Relaxed structures: Cmcm Nb2B3(010) on Fm-3m Au(100)

4 cells of Nb2B3(010) on 5 of Au(100), with [100] along [01-3]; the film is strained by +4.1% and −1.6% in the plane and −0.4% along its normal. The learned potential PET-MAD placed the film on the substrate, for up to three pairs of terminations. DFT then relaxed up to 6 Å on each side of the interface, with the rest of the substrate held and the rest of the film rigid, and the same atoms of each slab alone.

The interface (30 Au, 48 B and 32 Nb atoms), relaxed in r2SCAN+rVV10:
110
Lattice="2.9074 5.8147 0 -5.8147 2.9074 0 0 0 43.2" pbc="T T F"
Au -1.451 1.448 6.563
Au -4.358 4.355 6.563
Au -1.451 4.355 6.563
Au 1.456 4.355 6.563
Au -1.451 7.262 6.563
Au -2.906 2.9 8.6
Au 0.001 2.9 8.6
Au -2.906 5.807 8.6
Au 0.001 5.807 8.6
Au -2.906 8.715 8.6
Au -1.447 1.457 10.668
Au -4.354 4.364 10.668
Au -1.447 4.364 10.668
Au 1.46 4.364 10.668
Au -1.447 7.271 10.668
Au -2.912 2.936 12.723
Au 0.009 2.911 12.669
Au -2.885 5.796 12.724
Au 0.031 5.834 12.719
Au 2.895 5.803 12.72
Au -1.441 7.273 14.699
Au -1.412 1.527 14.77
Au -1.369 4.334 14.769
Au 1.433 4.296 14.77
Au -4.424 4.397 14.773
Au -3.028 2.999 16.77
Au -2.757 5.732 16.769
Au 2.833 5.683 16.77
Au 0.103 5.952 16.774
Au 0.013 2.907 17.277
Nb -2.168 2.134 19.165
Nb -5.023 3.63 19.161
Nb -0.771 5.088 19.161
Nb -3.625 6.583 19.166
B -1.443 7.266 19.949
B 0.01 2.905 19.989
B -2.897 4.359 19.974
B 1.464 5.812 19.977
B -1.448 3.617 20.848
B -4.345 5.1 20.848
B 0.002 6.52 20.849
B -2.888 8.012 20.849
Nb -0.707 1.456 21.784
Nb -3.616 2.905 21.776
Nb 0.728 4.353 21.784
Nb -2.178 5.812 21.776
B -1.444 3.63 22.676
B -4.35 5.087 22.676
B 0.009 6.537 22.673
B -2.895 7.995 22.673
B 0.011 2.905 23.572
B -2.897 4.359 23.569
B 1.464 5.812 23.568
B -1.443 7.266 23.571
Nb -2.17 2.178 24.463
Nb -5.077 3.632 24.463
Nb -0.716 5.085 24.463
Nb -3.623 6.539 24.463
B 0.01 2.904 25.362
B -2.898 4.358 25.362
B 1.463 5.812 25.362
B -1.444 7.265 25.362
B -1.444 3.631 26.335
B -4.352 5.084 26.335
B 0.009 6.538 26.335
B -2.898 7.992 26.335
Nb -0.717 1.45 27.052
Nb -3.624 2.904 27.052
Nb 0.737 4.357 27.052
Nb -2.171 5.811 27.052
Nb -1.444 3.631 28.895
Nb -4.351 5.084 28.895
Nb 0.01 6.538 28.895
Nb -2.898 7.992 28.895
B -0.716 1.449 29.613
B -3.624 2.903 29.613
B 0.737 4.357 29.613
B -2.17 5.81 29.613
B -2.17 2.178 30.586
B -5.077 3.631 30.586
B -0.716 5.085 30.586
B -3.623 6.539 30.586
Nb 0.011 2.905 31.483
Nb -2.896 4.359 31.483
Nb 1.465 5.812 31.483
Nb -1.442 7.266 31.483
B -2.171 2.177 32.362
B -5.079 3.63 32.362
B -0.717 5.084 32.362
B -3.625 6.538 32.362
B -0.719 1.45 33.252
B -3.626 2.904 33.252
B 0.735 4.357 33.252
B -2.172 5.811 33.252
Nb -1.445 3.632 34.134
Nb -4.353 5.085 34.134
Nb 0.008 6.539 34.134
Nb -2.899 7.993 34.134
B -0.719 1.449 35.034
B -3.626 2.903 35.034
B 0.735 4.356 35.034
B -2.172 5.81 35.034
B -2.173 2.174 35.992
B -5.08 3.628 35.992
B -0.719 5.081 35.992
B -3.626 6.535 35.992
Nb 0.009 2.902 36.672
Nb -2.899 4.356 36.672
Nb 1.462 5.809 36.672
Nb -1.445 7.263 36.672

The strained slab of Cmcm Nb2B3(010) alone (48 B and 32 Nb atoms), relaxed in r2SCAN+rVV10:
80
Lattice="2.9074 5.8147 0 -5.8147 2.9074 0 0 0 30.72" pbc="T T F"
Nb -2.167 2.179 6.625
Nb -5.074 3.632 6.625
Nb -0.713 5.087 6.625
Nb -3.621 6.54 6.625
B 0.014 2.906 7.294
B -2.894 4.359 7.294
B 1.467 5.813 7.294
B -1.44 7.267 7.294
B -1.44 3.633 8.226
B -4.348 5.086 8.226
B 0.013 6.54 8.226
B -2.894 7.994 8.226
Nb -0.714 1.452 9.17
Nb -3.621 2.906 9.17
Nb 0.74 4.359 9.17
Nb -2.167 5.813 9.17
B -1.44 3.633 10.059
B -4.348 5.087 10.059
B 0.013 6.54 10.059
B -2.894 7.994 10.059
B 0.013 2.906 10.951
B -2.894 4.36 10.951
B 1.467 5.813 10.951
B -1.44 7.267 10.951
Nb -2.167 2.179 11.849
Nb -5.074 3.633 11.849
Nb -0.713 5.087 11.849
Nb -3.62 6.54 11.849
B 0.012 2.905 12.748
B -2.895 4.359 12.748
B 1.466 5.813 12.748
B -1.442 7.266 12.748
B -1.442 3.632 13.721
B -4.349 5.085 13.721
B 0.012 6.539 13.721
B -2.895 7.993 13.721
Nb -0.714 1.451 14.438
Nb -3.622 2.905 14.438
Nb 0.739 4.358 14.438
Nb -2.168 5.812 14.438
Nb -1.441 3.632 16.281
Nb -4.349 5.085 16.281
Nb 0.013 6.539 16.281
Nb -2.895 7.993 16.281
B -0.714 1.45 16.999
B -3.621 2.904 16.999
B 0.74 4.358 16.999
B -2.167 5.811 16.999
B -2.167 2.179 17.973
B -5.074 3.633 17.973
B -0.713 5.086 17.973
B -3.621 6.54 17.973
Nb 0.014 2.906 18.869
Nb -2.893 4.36 18.869
Nb 1.468 5.813 18.869
Nb -1.44 7.267 18.869
B -2.168 2.178 19.748
B -5.076 3.632 19.748
B -0.715 5.085 19.748
B -3.622 6.539 19.748
B -0.716 1.451 20.638
B -3.624 2.905 20.638
B 0.738 4.359 20.638
B -2.17 5.812 20.638
Nb -1.442 3.633 21.52
Nb -4.35 5.087 21.52
Nb 0.011 6.54 21.52
Nb -2.896 7.994 21.52
B -0.716 1.45 22.42
B -3.623 2.904 22.42
B 0.738 4.357 22.42
B -2.17 5.811 22.42
B -2.17 2.175 23.378
B -5.077 3.629 23.378
B -0.716 5.083 23.378
B -3.624 6.536 23.378
Nb 0.011 2.903 24.058
Nb -2.896 4.357 24.058
Nb 1.465 5.811 24.058
Nb -1.442 7.264 24.058
